Relaxed structures from a DFT study of these cases:
- tricarbonyl(trimethylenemethane)ruthenium adsorbed on a full inhibitor layer of trimethoxy(propyl)silane (bound by Si(nPr)(OMe)3 + H* → SiC5H13O2* + CH4O; 2.5 per nm²) on amorphous HfO2 with 6.7 OH per nm²
- the reaction [C5H13O2Si]* + Ru(tmm)(CO)3 → [C5H13O2Si]Ru(tmm)(CO)2* + CO (Ru(tmm)(CO)3 = tricarbonyl(trimethylenemethane)ruthenium) at a full inhibitor layer of trimethoxy(propyl)silane (bound by Si(nPr)(OMe)3 + H* → SiC5H13O2* + CH4O; 2.5 per nm²) on amorphous HfO2 with 6.7 OH per nm²
- the reaction O-H* + Ru(tmm)(CO)3 → O-Ru(CO)3(tmm·H)* (Ru(tmm)(CO)3 = tricarbonyl(trimethylenemethane)ruthenium) at a full inhibitor layer of trimethoxy(propyl)silane (bound by Si(nPr)(OMe)3 + H* → SiC5H13O2* + CH4O; 2.5 per nm²) on amorphous HfO2 with 6.7 OH per nm²
- the reaction Ru(tmm)(CO)3 → Ru(tmm)(CO)2* + CO (Ru(tmm)(CO)3 = tricarbonyl(trimethylenemethane)ruthenium) at a full inhibitor layer of trimethoxy(propyl)silane (bound by Si(nPr)(OMe)3 + H* → SiC5H13O2* + CH4O; 2.5 per nm²) on amorphous HfO2 with 6.7 OH per nm²
- tricarbonyl(trimethylenemethane)ruthenium adsorbed on a full inhibitor layer of trimethoxy(propyl)silane (bound by Si(nPr)(OMe)3 + H* → SiC5H13O2* + CH4O; 2.5 per nm²), less one molecule per cell, on amorphous HfO2 with 6.7 OH per nm²
- the reaction O-H* + Ru(tmm)(CO)3 → O-Ru(CO)3(tmm·H)* (Ru(tmm)(CO)3 = tricarbonyl(trimethylenemethane)ruthenium) at a full inhibitor layer of trimethoxy(propyl)silane (bound by Si(nPr)(OMe)3 + H* → SiC5H13O2* + CH4O; 2.5 per nm²), less one molecule per cell, on amorphous HfO2 with 6.7 OH per nm²
- the reaction [C5H13O2Si]* + Ru(tmm)(CO)3 → [C5H13O2Si]Ru(tmm)(CO)2* + CO (Ru(tmm)(CO)3 = tricarbonyl(trimethylenemethane)ruthenium) at a full inhibitor layer of trimethoxy(propyl)silane (bound by Si(nPr)(OMe)3 + H* → SiC5H13O2* + CH4O; 2.5 per nm²), less one molecule per cell, on amorphous HfO2 with 6.7 OH per nm²
- the reaction Ru(tmm)(CO)3 → Ru(tmm)(CO)2* + CO (Ru(tmm)(CO)3 = tricarbonyl(trimethylenemethane)ruthenium) at a full inhibitor layer of trimethoxy(propyl)silane (bound by Si(nPr)(OMe)3 + H* → SiC5H13O2* + CH4O; 2.5 per nm²), less one molecule per cell, on amorphous HfO2 with 6.7 OH per nm²

They can include metastable forms and reference structures, such as a clean host or a free molecule. Learned potentials proposed many of the starting structures, and made any amorphous part.

A slab (C16H44Hf28O69RuSi2), relaxed in r2SCAN+rVV10 with the first 49 atoms held:
160
Lattice="11.0452 0 0 -0.3012 10.8186 0 0 0 30" pbc="T T F"
H 3.936 6.808 6
O 4.147 7.473 6.655
H 0.503 1.544 7.021
H 2.618 3.776 7.005
O 1.034 0.885 7.479
O 1.971 3.436 7.627
H 6.892 8.544 7.691
O 1.544 9.102 7.87
O 9.528 8.735 8.066
Hf 3.057 7.979 8.209
H 4.377 10.627 8.22
O 2.018 6.307 8.3
O 4.565 9.685 8.312
O 6.901 8.257 8.61
Hf -0.088 9.996 8.559
O 10.165 4.413 8.75
Hf 2.333 1.742 8.914
O 4.261 1.958 8.916
Hf 1.026 4.792 8.981
H 6.879 6.044 8.958
O 9.872 0.572 9.287
O 6.962 5.309 9.578
O 7.571 2.533 9.751
Hf 8.725 8.243 9.782
O 1.72 0.124 9.932
Hf 5.617 9.168 10.042
O 1.548 3.061 10.13
Hf 8.717 4.309 10.109
O 3.958 7.954 10.117
Hf 5.618 2.347 10.356
O 9.403 6.454 10.389
O 10.53 9.066 10.431
O 5.564 0.263 10.567
Hf 8.797 1.012 10.78
O 7.66 9.826 10.836
O 0.983 5.385 10.872
O 5.046 4.194 10.951
O 6.887 7.56 10.973
O 9.74 2.813 11.216
Hf 6.206 5.764 11.69
O 1.466 8.172 11.661
Hf 0.733 10.249 11.7
Hf -0.152 6.857 11.828
Hf 0.517 3.438 11.92
O 7.726 4.499 11.956
O 4.279 2.079 12.061
O 6.846 1.814 12.203
Hf 3.387 7.977 12.179
O 5.192 9.052 12.168
O 9.959 0.164 12.268
O 0.981 1.476 12.343
O 4.171 6.113 12.331
O 10.296 5.026 12.591
O 2.813 10.175 12.559
Hf 5.145 0.303 12.655
Hf 4.009 4.011 12.734
Hf 7.383 8.693 12.746
O 9.413 8.099 12.762
O 2.088 3.821 13.179
O 6.775 6.862 13.475
O 6.676 10.454 13.494
Hf 7.462 3.121 13.626
O 5.734 4.211 13.615
O 0.468 9.908 13.724
O 0.402 6.857 13.887
Hf 10.794 1.068 13.999
O 8.86 1.741 14.249
O 3.035 8.113 14.234
O -0.064 3.151 14.26
O 4.392 0.276 14.554
Hf 10.204 5.144 14.574
Hf 10.168 8.596 14.716
Hf 2.265 10.097 14.746
O 8.272 4.683 14.789
O 7.979 8.778 14.818
H 5.772 4.908 14.859
O 3.2 5.133 15.008
Hf 7.93 0.134 15.128
O 1.581 1.213 15.095
O 6.564 1.872 15.167
Hf 1.88 3.312 15.181
Hf 1.946 6.804 15.34
Hf 7.379 6.75 15.427
O 9.65 10.522 15.385
O 3.844 2.801 15.507
O 9.448 6.847 15.555
O 0.742 5.081 15.825
O 5.859 5.349 15.785
O 0.972 8.568 15.846
Hf 4.989 1.262 16.242
O 6.154 8.009 16.488
O 6.272 10.581 16.623
H 6.144 9.569 16.676
O 3.089 10.397 16.706
H 7.595 3.441 16.782
Hf 4.223 4.684 16.797
O 3.027 6.511 17.124
H 5.524 7.611 17.1
H 1.613 4.569 17.265
O 2.251 3.832 17.358
O 5.105 2.929 17.586
C 8.088 3.263 17.736
H 9.101 3.67 17.697
H 3.343 7.233 17.701
H 9.515 7.419 17.709
O 7.819 6.255 17.794
H 8.155 2.19 17.925
H 5.741 3.069 18.305
C 8.635 7.315 18.337
H 8.067 8.25 18.346
H 0.153 9.459 18.317
Si 3.261 10.094 18.273
O 5.287 5.534 18.371
O 4.715 0.454 18.532
O 10.485 1.237 18.486
H 0.088 5.837 18.463
O 3.947 8.612 18.57
C 0.198 2.051 18.799
O 7.351 3.845 18.818
Si 6.809 5.409 18.855
H 1.081 8.216 19.117
C 10.884 5.103 19.222
C 0.69 9.234 19.242
H 1.73 0.438 19.327
H 9.848 4.789 19.261
H 8.954 7.059 19.343
H 6.169 10.47 19.281
Ru 1.33 3.435 19.393
C 1.827 10.249 19.411
C 5.743 0.43 19.521
H 6.244 1.399 19.526
H 2.292 6.061 19.532
H 4.449 7.14 19.894
C 3.98 8.122 19.923
C 2.721 2.491 20.226
C 1.986 5.367 20.303
H 2.972 8.028 20.329
H 6.568 8.007 20.347
H 9.953 8.597 20.322
C 0.6 5.059 20.429
C -0.25 9.278 20.44
H 2.227 10.196 20.434
H 5.312 0.268 20.51
C 7.024 5.889 20.643
H 4.56 8.79 20.56
H 10.396 10.286 20.578
O 3.52 2.02 20.915
H 7.912 5.378 21.028
H 6.178 5.369 21.117
C 7.027 7.36 21.099
C 0.318 3.904 21.247
H 2.636 5.275 21.165
H 8.059 7.708 21.185
H 10.339 3.552 21.303
H 0.276 8.997 21.357
H 0.913 3.744 22.138
H 5.283 7.254 22.386
C 6.331 7.56 22.438
H 6.364 8.603 22.76
H 6.806 6.954 23.214

A slab (C17H44Hf28O70RuSi2), relaxed in r2SCAN+rVV10 with the first 49 atoms held:
162
Lattice="11.0452 0 0 -0.3012 10.8186 0 0 0 30" pbc="T T F"
H 3.936 6.808 6
O 4.147 7.473 6.655
H 0.503 1.544 7.021
H 2.618 3.776 7.005
O 1.034 0.885 7.479
O 1.971 3.436 7.627
H 6.892 8.544 7.691
O 1.544 9.102 7.87
O 9.528 8.735 8.066
Hf 3.057 7.979 8.209
H 4.377 10.627 8.22
O 2.018 6.307 8.3
O 4.565 9.685 8.312
O 6.901 8.257 8.61
Hf -0.088 9.996 8.559
O 10.165 4.413 8.75
Hf 2.333 1.742 8.914
O 4.261 1.958 8.916
Hf 1.026 4.792 8.981
H 6.879 6.044 8.958
O 9.872 0.572 9.287
O 6.962 5.309 9.578
O 7.571 2.533 9.751
Hf 8.725 8.243 9.782
O 1.72 0.124 9.932
Hf 5.617 9.168 10.042
O 1.548 3.061 10.13
Hf 8.717 4.309 10.109
O 3.958 7.954 10.117
Hf 5.618 2.347 10.356
O 9.403 6.454 10.389
O 10.53 9.066 10.431
O 5.564 0.263 10.567
Hf 8.797 1.012 10.78
O 7.66 9.826 10.836
O 0.983 5.385 10.872
O 5.046 4.194 10.951
O 6.887 7.56 10.973
O 9.74 2.813 11.216
Hf 6.206 5.764 11.69
O 1.466 8.172 11.661
Hf 0.733 10.249 11.7
Hf -0.152 6.857 11.828
Hf 0.517 3.438 11.92
O 7.726 4.499 11.956
O 4.279 2.079 12.061
O 6.846 1.814 12.203
Hf 3.387 7.977 12.179
O 5.192 9.052 12.168
O 9.953 0.152 12.263
O 0.965 1.471 12.325
O 4.166 6.107 12.338
O 10.301 5.023 12.59
O 2.824 10.179 12.574
Hf 5.157 0.311 12.663
Hf 3.98 4.014 12.688
O 9.411 8.088 12.769
Hf 7.382 8.679 12.756
O 2.085 3.779 13.208
O 6.775 6.852 13.478
O 6.664 10.439 13.514
O 5.668 4.139 13.644
Hf 7.441 3.114 13.658
O 0.465 9.891 13.715
O 0.411 6.849 13.883
Hf 10.781 1.056 13.986
O 8.84 1.718 14.247
O 3.05 8.093 14.225
O 10.949 3.143 14.27
O 4.378 0.396 14.557
Hf 10.222 5.144 14.571
Hf 10.18 8.586 14.725
Hf 2.275 10.13 14.721
O 8.273 4.691 14.774
H 5.689 4.98 14.827
O 7.975 8.763 14.825
O 1.579 1.182 15.027
Hf 7.917 0.121 15.145
O 3.19 5.011 15.116
O 6.558 1.854 15.17
Hf 1.808 3.316 15.248
Hf 1.968 6.8 15.363
O 9.644 10.517 15.388
Hf 7.423 6.727 15.451
O 9.482 6.847 15.578
O 5.793 5.451 15.725
O 0.774 5.08 15.822
O 0.99 8.551 15.838
O 3.638 2.767 16.028
Hf 4.999 1.289 16.309
O 6.389 7.927 16.739
O 3.105 10.417 16.671
O 6.284 10.593 16.699
H 6.215 9.6 16.845
Hf 4.306 4.704 16.869
O 3.151 6.608 17.062
H 9.03 3.957 17.179
H 5.722 7.479 17.276
H 0.258 10.583 17.331
O 1.134 2.929 17.392
H 9.966 5.48 17.352
O 5.509 3.029 17.504
O 7.923 5.669 17.593
C 9.132 4.896 17.73
H 3.396 7.327 17.665
H 6.212 3.159 18.158
Si 3.051 10.278 18.266
C 1.638 3.498 18.367
O 2.765 4.149 18.385
O 5.358 5.715 18.373
H 0.063 9.257 18.448
C 0.185 10.344 18.393
O 4.556 0.614 18.53
H 9.092 10.712 18.478
O 3.621 8.811 18.749
H 10.401 1.312 18.816
H 9.335 4.667 18.775
Si 6.854 5.576 18.895
C 10.311 0.232 18.969
H 1.803 1.049 19.137
H 7.94 8.487 19.057
C 1.479 10.774 19.101
H 6.47 0.217 19.183
O 7.018 4.033 19.487
H 6.265 8.505 19.539
C 5.537 0.634 19.566
H 5.692 1.669 19.875
O -0.064 6.614 19.86
H 3.683 7.127 19.894
C 7.272 8.26 19.894
H 10.207 0.05 20.042
H 8.561 2.758 19.955
C 0.53 5.633 19.95
C 3.331 8.156 19.985
C 7.359 6.767 20.225
H 2.257 8.155 20.188
H 1.472 10.451 20.15
Ru 1.504 4.034 20.282
H 4.721 4.039 20.278
H 5.204 0.047 20.425
C 7.913 3.493 20.436
H 8.387 6.536 20.532
H 3.488 1.982 20.558
H 3.858 8.639 20.813
H 8.535 4.263 20.898
H 7.604 10.19 20.861
C 0.144 3.14 21.097
H 6.735 6.547 21.102
C 7.63 9.124 21.098
C 2.782 2.475 21.215
H 7.35 2.992 21.229
C 4.461 4.348 21.288
H 4.441 5.438 21.326
H 8.637 8.893 21.453
O 10.407 2.523 21.682
C 3.166 3.748 21.742
H 2.172 1.806 21.812
H 6.939 8.943 21.927
H 5.256 4.003 21.956
C 2.275 4.514 22.489
H 2.553 5.525 22.76
H 1.491 4.058 23.079

A slab (C10H38Hf28O67Si2), relaxed in r2SCAN+rVV10 with the first 49 atoms held:
145
Lattice="11.0452 0 0 -0.3012 10.8186 0 0 0 30" pbc="T T F"
H 3.936 6.808 6
O 4.147 7.473 6.655
H 0.503 1.544 7.021
H 2.618 3.776 7.005
O 1.034 0.885 7.479
O 1.971 3.436 7.627
H 6.892 8.544 7.691
O 1.544 9.102 7.87
O 9.528 8.735 8.066
Hf 3.057 7.979 8.209
H 4.377 10.627 8.22
O 2.018 6.307 8.3
O 4.565 9.685 8.312
O 6.901 8.257 8.61
Hf -0.088 9.996 8.559
O 10.165 4.413 8.75
Hf 2.333 1.742 8.914
O 4.261 1.958 8.916
Hf 1.026 4.792 8.981
H 6.879 6.044 8.958
O 9.872 0.572 9.287
O 6.962 5.309 9.578
O 7.571 2.533 9.751
Hf 8.725 8.243 9.782
O 1.72 0.124 9.932
Hf 5.617 9.168 10.042
O 1.548 3.061 10.13
Hf 8.717 4.309 10.109
O 3.958 7.954 10.117
Hf 5.618 2.347 10.356
O 9.403 6.454 10.389
O 10.53 9.066 10.431
O 5.564 0.263 10.567
Hf 8.797 1.012 10.78
O 7.66 9.826 10.836
O 0.983 5.385 10.872
O 5.046 4.194 10.951
O 6.887 7.56 10.973
O 9.74 2.813 11.216
Hf 6.206 5.764 11.69
O 1.466 8.172 11.661
Hf 0.733 10.249 11.7
Hf -0.152 6.857 11.828
Hf 0.517 3.438 11.92
O 7.726 4.499 11.956
O 4.279 2.079 12.061
O 6.846 1.814 12.203
Hf 3.387 7.977 12.179
O 5.192 9.052 12.168
O 9.964 0.168 12.262
O 0.988 1.478 12.345
O 4.172 6.116 12.329
Hf 5.165 0.31 12.649
O 10.293 5.03 12.588
O 2.811 10.173 12.552
Hf 4.004 4.005 12.729
O 9.411 8.1 12.772
Hf 7.384 8.685 12.75
O 2.083 3.844 13.178
O 6.791 6.864 13.478
O 6.682 10.449 13.5
Hf 7.457 3.126 13.64
O 5.735 4.225 13.598
O 0.459 9.912 13.724
O 0.393 6.856 13.897
Hf 10.791 1.072 13.994
O -0.073 3.157 14.25
O 3.011 8.11 14.239
O 8.855 1.733 14.253
O 4.399 0.283 14.533
Hf 10.202 5.142 14.569
Hf 10.155 8.604 14.725
Hf 2.273 10.095 14.712
O 8.271 4.682 14.813
H 5.713 5.01 14.787
O 7.963 8.775 14.837
O 3.173 5.178 15.011
Hf 7.908 0.14 15.143
O 1.566 1.226 15.106
O 6.561 1.853 15.133
Hf 1.864 3.341 15.197
O 3.863 2.837 15.437
Hf 7.401 6.747 15.448
Hf 1.903 6.809 15.362
O 9.635 10.529 15.384
O 9.462 6.857 15.584
O 5.774 5.476 15.699
O 0.722 5.058 15.839
O 0.949 8.585 15.855
Hf 4.957 1.313 16.209
O 3.083 10.4 16.648
O 6.298 7.948 16.693
O 6.237 10.634 16.684
Hf 4.224 4.707 16.752
H 6.138 9.645 16.799
H 5.597 7.463 17.146
O 2.963 6.49 17.164
O 2.377 3.67 17.318
O 5.356 3.044 17.419
H 9.88 5.852 17.512
H 9.213 4.196 17.626
H -0.242 9.915 17.564
H 9.839 1.251 17.703
H 1.718 4.284 17.662
O 7.827 5.747 17.662
H 1.234 1.361 17.821
H 3.052 7.056 17.935
C 9.13 5.226 17.984
H 5.977 3.149 18.157
Si 2.652 10.6 18.186
O 5.221 5.652 18.338
H 8.626 10.748 18.445
C 1.314 0.545 18.549
C 9.835 0.534 18.53
O 4.178 0.902 18.462
C -0.25 10.499 18.485
H 4.888 9.006 18.587
Si 6.703 5.542 18.904
H 9.294 5.237 19.066
H 7.099 8.543 19.101
O 2.898 9.312 19.164
H 8.689 7.89 19.342
H -0.249 9.781 19.312
O 6.931 3.978 19.427
C 4.216 8.831 19.429
H 1.384 1.035 19.53
H 9.774 1.107 19.461
H 3.898 2.611 19.592
H 4.173 7.757 19.622
C 4.327 1.613 19.688
H 5.388 1.696 19.921
C 7.736 8.067 19.852
C 7.133 6.722 20.282
H 4.628 9.328 20.313
H 3.828 1.072 20.496
H 7.604 2.397 20.522
C 7.602 3.487 20.569
H 8.642 3.823 20.607
H 8.394 9.951 20.715
H 6.217 6.896 20.862
H 7.823 6.234 20.983
C 7.951 9.006 21.032
H 7.097 3.799 21.488
H 7.003 9.228 21.53
H 8.613 8.557 21.777

A slab (C17H44Hf28O70RuSi2), relaxed in r2SCAN+rVV10 with the first 49 atoms held:
162
Lattice="11.0452 0 0 -0.3012 10.8186 0 0 0 30" pbc="T T F"
H 3.936 6.808 6
O 4.147 7.473 6.655
H 0.503 1.544 7.021
H 2.618 3.776 7.005
O 1.034 0.885 7.479
O 1.971 3.436 7.627
H 6.892 8.544 7.691
O 1.544 9.102 7.87
O 9.528 8.735 8.066
Hf 3.057 7.979 8.209
H 4.377 10.627 8.22
O 2.018 6.307 8.3
O 4.565 9.685 8.312
O 6.901 8.257 8.61
Hf -0.088 9.996 8.559
O 10.165 4.413 8.75
Hf 2.333 1.742 8.914
O 4.261 1.958 8.916
Hf 1.026 4.792 8.981
H 6.879 6.044 8.958
O 9.872 0.572 9.287
O 6.962 5.309 9.578
O 7.571 2.533 9.751
Hf 8.725 8.243 9.782
O 1.72 0.124 9.932
Hf 5.617 9.168 10.042
O 1.548 3.061 10.13
Hf 8.717 4.309 10.109
O 3.958 7.954 10.117
Hf 5.618 2.347 10.356
O 9.403 6.454 10.389
O 10.53 9.066 10.431
O 5.564 0.263 10.567
Hf 8.797 1.012 10.78
O 7.66 9.826 10.836
O 0.983 5.385 10.872
O 5.046 4.194 10.951
O 6.887 7.56 10.973
O 9.74 2.813 11.216
Hf 6.206 5.764 11.69
O 1.466 8.172 11.661
Hf 0.733 10.249 11.7
Hf -0.152 6.857 11.828
Hf 0.517 3.438 11.92
O 7.726 4.499 11.956
O 4.279 2.079 12.061
O 6.846 1.814 12.203
Hf 3.387 7.977 12.179
O 5.192 9.052 12.168
O 9.968 0.168 12.258
O 0.99 1.479 12.347
O 4.172 6.117 12.328
O 10.294 5.031 12.586
O 2.814 10.176 12.558
Hf 5.158 0.307 12.652
Hf 4.002 4.005 12.722
O 9.413 8.101 12.77
Hf 7.384 8.684 12.751
O 2.083 3.845 13.182
O 6.789 6.862 13.474
O 6.678 10.45 13.499
Hf 7.458 3.129 13.633
O 5.73 4.217 13.594
O 0.462 9.913 13.724
O 0.395 6.858 13.9
Hf 10.793 1.073 13.994
O 8.855 1.733 14.248
O -0.075 3.156 14.248
O 3.011 8.112 14.242
O 4.401 0.283 14.548
Hf 10.201 5.143 14.567
Hf 10.155 8.597 14.727
Hf 2.269 10.092 14.721
O 8.264 4.687 14.79
H 5.695 5.016 14.775
O 7.964 8.771 14.833
O 3.173 5.187 15.016
Hf 7.911 0.139 15.138
O 1.561 1.229 15.116
O 6.57 1.861 15.143
Hf 1.864 3.343 15.198
Hf 7.406 6.733 15.444
Hf 1.901 6.811 15.37
O 9.631 10.525 15.372
O 3.866 2.843 15.45
O 9.464 6.849 15.579
O 5.759 5.482 15.683
O 0.726 5.054 15.832
O 0.957 8.6 15.855
Hf 4.969 1.329 16.21
O 6.329 7.93 16.71
O 3.066 10.418 16.675
O 6.241 10.623 16.68
Hf 4.223 4.723 16.757
H 6.164 9.629 16.783
O 2.945 6.49 17.175
H 5.608 7.467 17.156
O 2.371 3.681 17.324
H 8.777 3.798 17.305
H 9.814 5.269 17.255
H 10.169 1.79 17.432
O 5.365 3.062 17.433
H -0.251 10.318 17.376
H 1.706 4.304 17.644
O 7.815 5.616 17.595
C 8.977 4.779 17.741
H 2.869 6.901 18.043
H 8.984 0.655 18.106
H 1.497 1.579 18.068
H 5.94 3.162 18.207
Si 2.669 10.636 18.211
C 0.015 0.032 18.326
C 9.974 1.099 18.26
O 5.228 5.692 18.325
O 4.208 0.912 18.489
O 10.629 7.287 18.489
H 4.985 9.428 18.488
C 1.383 0.644 18.638
H 9.241 4.661 18.795
Si 6.721 5.567 18.876
H 8.435 8.107 18.903
H 10.499 10.116 19.091
H 9.932 1.688 19.182
C 0.383 7.693 19.212
H 4.516 7.881 19.224
H 6.83 8.685 19.17
O 3.02 9.315 19.177
C 4.416 8.964 19.291
O 6.862 4.039 19.521
H 1.438 0.949 19.69
C 4.374 1.616 19.721
H 3.903 2.598 19.657
C 7.667 8.2 19.672
H 5.439 1.736 19.915
H 2.022 5.285 20.016
H 3.685 6.048 20.127
C 7.265 6.801 20.156
H 4.792 9.314 20.254
C 2.648 6.062 20.445
H 3.924 1.048 20.541
Ru 1.653 8.097 20.536
H 8.449 10.074 20.458
H 7.614 2.531 20.675
C 7.543 3.621 20.689
H 8.56 4.021 20.739
H 8.129 6.361 20.675
C 8.172 9.077 20.81
H 6.483 6.874 20.925
H 9.056 8.636 21.28
C 0.813 9.59 21.309
O 0.233 3.104 21.519
H 7.002 3.929 21.588
H 0.234 5.932 21.552
H 7.411 9.194 21.588
C 1.312 2.807 21.65
C 2.312 6.557 21.741
O 0.26 10.429 21.875
C 0.893 6.686 21.968
H 4.127 7.716 21.957
C 3.08 7.653 22.231
H 0.556 7.129 22.898
H 2.807 8.1 23.178

A slab (C16H44Hf28O69RuSi2), relaxed in r2SCAN+rVV10 with the first 49 atoms held:
160
Lattice="11.0452 0 0 -0.3012 10.8186 0 0 0 30" pbc="T T F"
H 3.936 6.808 6
O 4.147 7.473 6.655
H 0.503 1.544 7.021
H 2.618 3.776 7.005
O 1.034 0.885 7.479
O 1.971 3.436 7.627
H 6.892 8.544 7.691
O 1.544 9.102 7.87
O 9.528 8.735 8.066
Hf 3.057 7.979 8.209
H 4.377 10.627 8.22
O 2.018 6.307 8.3
O 4.565 9.685 8.312
O 6.901 8.257 8.61
Hf -0.088 9.996 8.559
O 10.165 4.413 8.75
Hf 2.333 1.742 8.914
O 4.261 1.958 8.916
Hf 1.026 4.792 8.981
H 6.879 6.044 8.958
O 9.872 0.572 9.287
O 6.962 5.309 9.578
O 7.571 2.533 9.751
Hf 8.725 8.243 9.782
O 1.72 0.124 9.932
Hf 5.617 9.168 10.042
O 1.548 3.061 10.13
Hf 8.717 4.309 10.109
O 3.958 7.954 10.117
Hf 5.618 2.347 10.356
O 9.403 6.454 10.389
O 10.53 9.066 10.431
O 5.564 0.263 10.567
Hf 8.797 1.012 10.78
O 7.66 9.826 10.836
O 0.983 5.385 10.872
O 5.046 4.194 10.951
O 6.887 7.56 10.973
O 9.74 2.813 11.216
Hf 6.206 5.764 11.69
O 1.466 8.172 11.661
Hf 0.733 10.249 11.7
Hf -0.152 6.857 11.828
Hf 0.517 3.438 11.92
O 7.726 4.499 11.956
O 4.279 2.079 12.061
O 6.846 1.814 12.203
Hf 3.387 7.977 12.179
O 5.192 9.052 12.168
O 9.968 0.168 12.258
O 0.99 1.479 12.347
O 4.172 6.117 12.327
O 10.294 5.031 12.586
O 2.814 10.175 12.558
Hf 5.158 0.307 12.652
Hf 4.002 4.005 12.723
O 9.414 8.101 12.77
Hf 7.384 8.684 12.751
O 2.083 3.846 13.182
O 6.789 6.862 13.474
O 6.678 10.45 13.499
Hf 7.458 3.129 13.632
O 5.731 4.218 13.593
O 0.462 9.913 13.724
O 0.395 6.858 13.9
Hf 10.792 1.073 13.994
O 8.855 1.733 14.249
O -0.075 3.156 14.248
O 3.011 8.112 14.243
O 4.401 0.281 14.548
Hf 10.202 5.143 14.567
Hf 10.155 8.597 14.727
Hf 2.268 10.091 14.723
O 8.265 4.688 14.789
H 5.697 5.016 14.773
O 7.964 8.771 14.833
O 3.174 5.189 15.015
Hf 7.91 0.139 15.138
O 1.561 1.229 15.115
O 6.568 1.861 15.142
Hf 1.864 3.342 15.197
O 3.867 2.844 15.444
Hf 7.406 6.733 15.444
Hf 1.901 6.812 15.371
O 9.631 10.525 15.372
O 9.465 6.85 15.58
O 5.76 5.483 15.682
O 0.726 5.053 15.831
O 0.958 8.601 15.855
Hf 4.967 1.331 16.208
O 6.329 7.93 16.708
O 3.064 10.423 16.678
O 6.239 10.624 16.679
Hf 4.223 4.724 16.754
H 6.161 9.63 16.781
O 2.945 6.488 17.176
H 5.606 7.469 17.151
O 2.374 3.678 17.321
H 8.773 3.795 17.301
H 9.814 5.264 17.25
H 10.14 1.759 17.446
O 5.364 3.063 17.43
H -0.251 10.3 17.38
H 1.709 4.297 17.648
O 7.816 5.615 17.592
C 8.976 4.775 17.737
H 2.872 6.896 18.047
H 8.972 0.608 18.122
H 1.479 1.565 18.05
H 5.942 3.162 18.202
Si 2.665 10.639 18.215
C 0.012 0.011 18.332
C 9.958 1.063 18.272
O 5.229 5.691 18.321
O 4.198 0.922 18.494
O 10.654 7.249 18.512
H 4.989 9.455 18.483
C 1.373 0.64 18.638
H 9.24 4.657 18.79
Si 6.721 5.567 18.873
H 8.45 8.098 18.907
H 10.509 10.089 19.095
H 9.914 1.649 19.197
C 0.409 7.661 19.23
H 4.531 7.893 19.195
H 6.846 8.687 19.167
O 3.026 9.319 19.178
C 4.425 8.974 19.28
O 6.863 4.039 19.518
H 1.419 0.966 19.685
C 4.346 1.634 19.723
H 3.85 2.604 19.653
C 7.677 8.197 19.672
H 5.407 1.783 19.916
H 2.114 5.279 20.07
H 3.756 6.087 20.163
C 7.264 6.8 20.154
H 4.803 9.31 20.247
H 3.914 1.054 20.544
C 2.72 6.079 20.484
Ru 1.677 8.091 20.548
H 8.473 10.062 20.467
H 7.588 2.532 20.689
C 7.539 3.622 20.689
H 8.564 4.004 20.73
H 8.123 6.357 20.68
C 8.183 9.067 20.814
H 6.477 6.878 20.918
H 9.058 8.617 21.291
C 0.812 9.575 21.312
H 7.009 3.953 21.586
H 0.316 5.898 21.593
H 7.418 9.191 21.586
C 2.373 6.583 21.773
O 0.248 10.406 21.878
C 0.952 6.678 21.998
H 4.159 7.791 21.976
C 3.113 7.705 22.248
H 0.602 7.123 22.923
H 2.827 8.158 23.189
